Relaxed structures: P63/mmc BaAgP(10-12) on I-42m Cu2HgSiTe4(110)

2 cells of BaAgP(10-12) on 2 of Cu2HgSiTe4(110), with [1-210] along [1-10]; the film is strained by +0.1% and −3.5% in the plane and +1.4% along its normal. The learned potential PET-MAD placed the film on the substrate, for up to three pairs of terminations. DFT then relaxed up to 6 Å on each side of the interface, with the rest of the substrate held and the rest of the film rigid, and the same atoms of each slab alone.

The interface (32 Ag, 32 Ba, 24 Cu, 12 Hg, 32 P, 12 Si and 48 Te atoms), relaxed in r2SCAN+rVV10:
192
Lattice="5.1226 6.9785 0 -9.5069 6.9785 0 0 0 64" pbc="T T F"
Te -0.835 0.96 7.689
Te -3.027 7.938 7.689
Cu -5.234 7.477 8.539
Cu 2.081 7.477 8.539
Te -1.819 4.478 9.654
Te -4.011 11.456 9.654
Si -2.221 6.997 9.809
Si 5.094 6.997 9.809
Te -7.076 7.718 10.107
Te 0.239 7.718 10.107
Hg -4.222 3.498 10.471
Hg -6.414 10.477 10.471
Te -1.231 0.94 11.891
Te -3.423 7.918 11.891
Cu -1.23 3.532 11.983
Cu -3.423 10.51 11.983
Cu -5.764 6.949 12.168
Cu 1.551 6.949 12.168
Te 1.226 4.424 12.326
Te -0.966 11.402 12.326
Hg 0 0 14.277
Si -4.753 3.489 14.277
Si 2.561 3.489 14.277
Te -2.292 4.142 14.277
Hg -2.192 6.979 14.277
Te -6.831 7.924 14.277
Te 0.484 7.924 14.277
Te -4.484 11.121 14.277
Te -6.041 4.435 16.26
Te 1.273 4.435 16.26
Cu -1.096 3.489 16.441
Cu -5.85 6.979 16.441
Cu 1.465 6.979 16.441
Cu -3.288 10.468 16.441
Te -1.288 0.945 16.622
Te -3.48 7.924 16.622
Si 0 0 18.605
Hg -4.753 3.489 18.605
Hg 2.561 3.489 18.605
Te -2.078 4.435 18.605
Si -2.192 6.979 18.605
Te -7.046 7.632 18.605
Te 0.269 7.632 18.605
Te -4.27 11.413 18.605
Te -1.288 0.945 20.588
Te -3.48 7.924 20.588
Cu -1.096 3.489 20.77
Cu -5.85 6.979 20.77
Cu 1.465 6.979 20.77
Cu -3.288 10.468 20.77
Te -6.041 4.435 20.951
Te 1.273 4.435 20.951
Hg 0 0 22.934
Si -4.753 3.489 22.934
Si 2.561 3.489 22.934
Te -2.292 4.142 22.934
Hg -2.192 6.979 22.934
Te -6.831 7.924 22.934
Te 0.484 7.924 22.934
Te -4.484 11.121 22.934
Te -6.041 4.435 24.917
Te 1.273 4.435 24.917
Cu -1.096 3.489 25.098
Cu -5.85 6.979 25.098
Cu 1.465 6.979 25.098
Cu -3.288 10.468 25.098
Te -1.288 0.945 25.279
Te -3.48 7.924 25.279
Si 0 0 27.262
Hg -4.753 3.489 27.262
Hg 2.561 3.489 27.262
Te -2.078 4.435 27.262
Si -2.192 6.979 27.262
Te -7.046 7.632 27.262
Te 0.269 7.632 27.262
Te -4.27 11.413 27.262
Te -1.246 0.933 29.286
Te -3.51 7.891 29.339
Cu -1.122 3.49 29.448
Te 1.231 4.466 29.419
Cu 1.481 7.013 29.444
Cu -3.297 10.435 29.431
Te -6.073 4.486 29.506
Cu -5.954 7.061 29.539
Si -4.637 3.484 31.348
Si -6.962 10.38 31.306
Te -4.588 11.293 31.522
Te -2.244 4.188 31.717
Te 0.503 7.966 31.665
Te -6.95 7.946 31.77
Hg -2.45 7.664 32.057
Hg 4.297 7.35 32.212
Te -6.302 4.642 32.97
Te 1.252 4.709 32.994
Cu -3.259 9.985 33.256
Cu -1.901 2.323 33.554
Ag 2.404 6.911 34.59
P -3.346 8.548 34.921
Ag -0.035 3.524 35.038
Ba -2.597 5.419 35.075
Ba -0.136 8.822 35.118
Ba -8.659 7.152 35.162
Ba -6.074 10.62 35.293
P -5.762 4.979 35.371
P -1.882 2.095 35.822
Ag -5.368 7.41 35.803
Ag -2.843 10.859 35.935
P 0.671 5.69 36.148
Ag -3.375 3.248 37.66
P -6.828 8.464 37.667
P -4.263 11.947 37.726
Ag -0.804 6.737 37.855
Ba -0.045 3.464 38.345
Ba 2.567 6.99 38.26
Ba -3.465 8.661 38.327
Ba -6.039 5.207 38.412
Ag -8.762 7.215 38.733
Ag -6.231 10.702 38.746
P -2.75 5.448 38.782
P -0.153 8.968 38.804
P -0.59 1.204 40.75
P 1.972 4.693 40.75
Ag -4.069 6.443 40.76
Ag -1.508 9.932 40.76
Ba -3.317 3.205 41.254
Ba -0.756 6.695 41.254
Ba -6.79 8.439 41.255
Ba -4.229 11.928 41.255
Ag -0.005 3.461 41.751
P -6.046 5.21 41.758
Ag 2.556 6.95 41.751
P -3.485 8.699 41.758
P -1.373 4.464 43.712
Ag -7.414 6.213 43.723
P 1.188 7.953 43.712
Ag -4.852 9.702 43.723
Ba -0.628 1.231 44.217
Ba 1.933 4.72 44.217
Ba -4.101 6.465 44.216
Ba -1.54 9.954 44.216
Ag -3.35 3.231 44.713
Ag -0.789 6.721 44.713
P -6.829 8.47 44.72
P -4.268 11.959 44.72
Ag 1.31 2.494 46.685
P -4.718 4.234 46.675
Ag 3.871 5.984 46.685
P -2.156 7.723 46.675
Ba -1.412 4.491 47.179
Ba -7.446 6.236 47.178
Ba 1.15 7.98 47.179
Ba -4.884 9.725 47.178
P -0.667 1.262 47.682
P 1.894 4.751 47.682
Ag -4.133 6.491 47.675
Ag -1.572 9.98 47.675
Ag -2.035 2.265 49.647
Ag 0.526 5.754 49.647
P -5.501 7.494 49.637
P -2.94 10.983 49.637
Ba 1.278 2.517 50.141
Ba -4.756 4.261 50.141
Ba 3.839 6.006 50.141
Ba -2.195 7.751 50.141
P -1.451 4.522 50.644
Ag -7.478 6.262 50.637
P 1.111 8.011 50.644
Ag -4.917 9.751 50.637
Ag -2.776 5.494 52.603
P -8.868 7.282 52.606
Ag -0.215 8.983 52.603
P -6.307 10.771 52.606
Ba -2.017 2.249 53.032
Ba 0.544 5.738 53.032
Ba -5.524 7.51 53.082
Ba -2.963 10.999 53.082
Ag 1.318 2.488 53.704
P -4.693 4.217 53.669
Ag 3.879 5.977 53.704
P -2.132 7.707 53.669
P -0.167 3.58 55.591
Ag -6.186 5.315 55.589
P 2.394 7.07 55.591
Ag -3.625 8.804 55.589
Ba -2.96 5.63 55.987
Ba -0.399 9.119 55.987
Ag -1.968 2.218 56.291
Ag 0.593 5.707 56.291
Ba -8.774 7.208 56.32
P -5.672 7.624 56.293
Ba -6.212 10.697 56.32
P -3.111 11.113 56.293

The strained slab of P63/mmc BaAgP(10-12) alone (32 Ag, 32 Ba and 32 P atoms), relaxed in r2SCAN+rVV10:
96
Lattice="5.1226 6.9785 0 -9.5069 6.9785 0 0 0 34.56" pbc="T T F"
Ag -0.209 3.62 6.607
Ba -2.873 5.575 6.647
Ag 2.353 7.11 6.606
Ba -0.311 9.064 6.649
P -5.943 5.143 6.69
P -3.382 8.632 6.691
Ba -8.668 7.141 7.014
Ba -6.106 10.63 7.014
P -1.881 2.163 7.4
P 0.68 5.652 7.399
Ag -5.436 7.455 7.42
Ag -2.875 10.944 7.42
Ag -3.399 3.275 9.254
Ag -0.838 6.764 9.253
P -6.902 8.531 9.325
P -4.341 12.02 9.325
Ba -0.073 3.518 9.933
Ba -6.072 5.237 9.885
Ba 2.488 7.008 9.932
Ba -3.511 8.726 9.885
P -2.719 5.46 10.36
Ag -8.822 7.255 10.373
P -0.158 8.95 10.359
Ag -6.261 10.744 10.373
P -0.639 1.249 12.332
P 1.922 4.739 12.332
Ag -4.119 6.488 12.342
Ag -1.557 9.977 12.342
Ba -3.367 3.251 12.835
Ba -0.806 6.74 12.835
Ba -6.84 8.485 12.836
Ba -4.279 11.974 12.836
Ag -0.055 3.506 13.332
P -6.096 5.255 13.339
Ag 2.506 6.995 13.332
P -3.534 8.745 13.339
P -1.423 4.509 15.294
Ag -7.463 6.258 15.304
P 1.139 7.998 15.294
Ag -4.902 9.748 15.304
Ba -0.678 1.276 15.798
Ba 1.883 4.766 15.798
Ba -4.151 6.511 15.798
Ba -1.589 10 15.798
Ag -3.4 3.277 16.294
Ag -0.838 6.766 16.294
P -6.879 8.515 16.301
P -4.318 12.004 16.301
Ag 1.26 2.54 18.266
P -4.768 4.28 18.256
Ag 3.821 6.029 18.266
P -2.206 7.769 18.256
Ba -1.461 4.536 18.76
Ba -7.495 6.281 18.76
Ba 1.1 8.026 18.76
Ba -4.934 9.77 18.76
P -0.717 1.307 19.263
P 1.844 4.796 19.263
Ag -4.183 6.537 19.256
Ag -1.622 10.026 19.256
Ag -2.085 2.31 21.228
Ag 0.477 5.8 21.228
P -5.551 7.539 21.218
P -2.99 11.029 21.218
Ba 1.228 2.562 21.722
Ba -4.806 4.307 21.722
Ba 3.789 6.052 21.722
Ba -2.245 7.796 21.722
P -1.501 4.567 22.225
Ag -7.528 6.307 22.218
P 1.061 8.056 22.225
Ag -4.967 9.796 22.218
Ag -2.826 5.54 24.185
P -8.918 7.327 24.188
Ag -0.265 9.029 24.185
P -6.357 10.816 24.188
Ba -2.067 2.294 24.613
Ba 0.494 5.784 24.613
Ba -5.574 7.555 24.663
Ba -3.013 11.044 24.663
Ag 1.268 2.534 25.285
P -4.743 4.263 25.251
Ag 3.829 6.023 25.285
P -2.182 7.752 25.251
P -0.217 3.626 27.172
Ag -6.236 5.361 27.17
P 2.344 7.115 27.172
Ag -3.675 8.85 27.17
Ba -3.01 5.675 27.568
Ba -0.449 9.165 27.568
Ag -2.018 2.263 27.872
Ag 0.543 5.752 27.872
Ba -8.823 7.254 27.901
P -5.722 7.669 27.875
Ba -6.262 10.743 27.901
P -3.161 11.158 27.875
